Relaxed structures: Cmcm BaPd(010) on Pm-3m TiRe(110)

2 cells of BaPd(010) on 3 of TiRe(110), with [100] along [1-10]; the film is strained by +0.8% and −0.3% in the plane and −0.2% along its normal. The learned potential PET-MAD placed the film on the substrate, for up to three pairs of terminations. DFT then relaxed up to 6 Å on each side of the interface, with the rest of the substrate held and the rest of the film rigid, and the same atoms of each slab alone.

The interface (8 Ba, 8 Pd, 18 Re and 18 Ti atoms), relaxed in r2SCAN+rVV10:
52
Lattice="0 4.3797 0 -9.2907 0 0 0 0 35.84" pbc="T T F"
Ti -9.289 2.188 6.603
Ti -6.192 2.188 6.603
Ti -3.095 2.188 6.603
Re -7.742 4.374 6.682
Re -4.645 4.374 6.682
Re -1.548 4.374 6.682
Re -7.741 2.188 8.737
Re -4.644 2.188 8.737
Re -1.547 2.188 8.737
Ti -9.289 4.378 8.799
Ti -6.192 4.378 8.799
Ti -3.095 4.378 8.799
Ti -6.195 2.19 10.948
Ti -3.098 2.19 10.948
Ti -0.001 2.19 10.948
Re -7.742 4.379 10.957
Re -4.645 4.379 10.957
Re -1.548 4.379 10.957
Re -7.723 2.188 13.145
Re -4.661 2.188 13.146
Re -1.547 2.188 13.115
Ti -9.278 4.379 13.131
Ti -3.105 4.379 13.13
Ti -6.192 4.378 13.159
Re -1.544 0 15.28
Ti -9.258 2.189 15.297
Ti -3.12 2.19 15.297
Re -7.721 0 15.372
Re -4.662 0 15.364
Ti -6.193 2.189 15.407
Re -1.527 2.19 17.346
Ti -3.08 0 17.419
Ti -0.006 0 17.43
Ti -6.193 0 17.582
Re -7.804 2.19 17.603
Re -4.596 2.19 17.576
Pd -8.072 4.378 19.665
Pd -4.203 4.378 19.687
Ba -1.651 2.188 20.24
Ba -6.153 2.189 20.585
Pd -2.864 4.378 22.264
Pd -7.268 4.378 22.625
Ba -9.252 2.188 23.43
Ba -4.538 2.188 23.572
Ba -6.906 4.378 26.038
Ba -2.261 4.378 26.038
Pd -9.226 2.194 26.876
Pd -4.58 2.194 26.876
Pd -6.901 2.185 28.358
Pd -2.256 2.185 28.358
Ba -9.222 4.378 29.345
Ba -4.577 4.378 29.345

The strained slab of Cmcm BaPd(010) alone (8 Ba and 8 Pd atoms), relaxed in r2SCAN+rVV10:
16
Lattice="0 4.3797 0 -9.2907 0 0 0 0 22.4" pbc="T T F"
Ba -6.871 2.195 6.63
Ba -2.228 2.193 6.626
Pd -9.213 0.002 7.632
Pd -4.563 0.002 7.625
Pd -6.886 0.009 9.094
Pd -2.248 0.007 9.102
Ba -9.203 2.195 9.93
Ba -4.559 2.195 9.931
Ba -6.883 4.379 12.466
Ba -2.238 4.379 12.466
Pd -9.203 2.195 13.305
Pd -4.557 2.195 13.305
Pd -6.878 2.186 14.787
Pd -2.233 2.186 14.787
Ba -9.199 0 15.774
Ba -4.554 0 15.774
